Relaxed crystal structures

Ru2Sn (Pnma), relaxed in r2SCAN:
{"group": "Pnma", "cell": {"a": 5.49, "b": 4.327, "c": 7.916}, "sites": [["Ru", "4c", 0.0308, 0.25, 0.2321], ["Ru", "4c", 0.1665, 0.25, 0.5593], ["Sn", "4c", 0.1822, 0.25, 0.8992]]}

Os2Si (Pnma), relaxed in r2SCAN:
{"group": "Pnma", "cell": {"a": 5.284, "b": 4.036, "c": 7.501}, "sites": [["Os", "4c", 0.0098, 0.25, 0.2124], ["Os", "4c", 0.1644, 0.25, 0.5642], ["Si", "4c", 0.1902, 0.25, 0.9043]]}

Os2Ge (Pnma), relaxed in r2SCAN:
{"group": "Pnma", "cell": {"a": 5.38, "b": 4.137, "c": 7.602}, "sites": [["Os", "4c", 0.0061, 0.25, 0.216], ["Os", "4c", 0.1595, 0.25, 0.5634], ["Ge", "4c", 0.1871, 0.25, 0.9053]]}

Ru2Sn (Pnma), relaxed in r2SCANh:
{"group": "Pnma", "cell": {"a": 5.459, "b": 4.314, "c": 7.886}, "sites": [["Ru", "4c", 0.0306, 0.25, 0.2324], ["Ru", "4c", 0.1673, 0.25, 0.5591], ["Sn", "4c", 0.1825, 0.25, 0.8993]]}
